Relaxed structures from a DFT study of gaseous MoSCl3; name: trichlorosulfidomolybdenum

They can include metastable forms and fragments. An ion may have rearranged or come apart. Learned potentials proposed many of the starting structures.

The neutral form of MoSCl3 (3 Cl, 1 Mo and 1 S atoms, doublet), relaxed in ωB97X-D3(BJ):
5
pbc="F F F"
Mo 0.089 0.063 -0.034
S -0.221 1.715 -1.215
Cl -1.203 0.287 1.774
Cl 2.193 -0.384 0.535
Cl -0.859 -1.681 -1.06

The cation of MoSCl3 (3 Cl, 1 Mo and 1 S atoms, charge +1, singlet), relaxed in ωB97X-D3(BJ):
5
pbc="F F F"
Mo 0 -0.017 0.012
S -0.127 1.623 -1.163
Cl -1.151 0.388 1.798
Cl 2.094 -0.318 0.463
Cl -0.816 -1.677 -1.109

The anion of MoSCl3 (3 Cl, 1 Mo and 1 S atoms, charge -1, triplet), relaxed in ωB97X-D3(BJ):
5
pbc="F F F"
Mo -0.002 0.104 -0.082
S -0.029 1.743 -1.415
Cl -1.212 0.47 1.86
Cl 2.127 -0.479 0.625
Cl -0.885 -1.838 -0.987
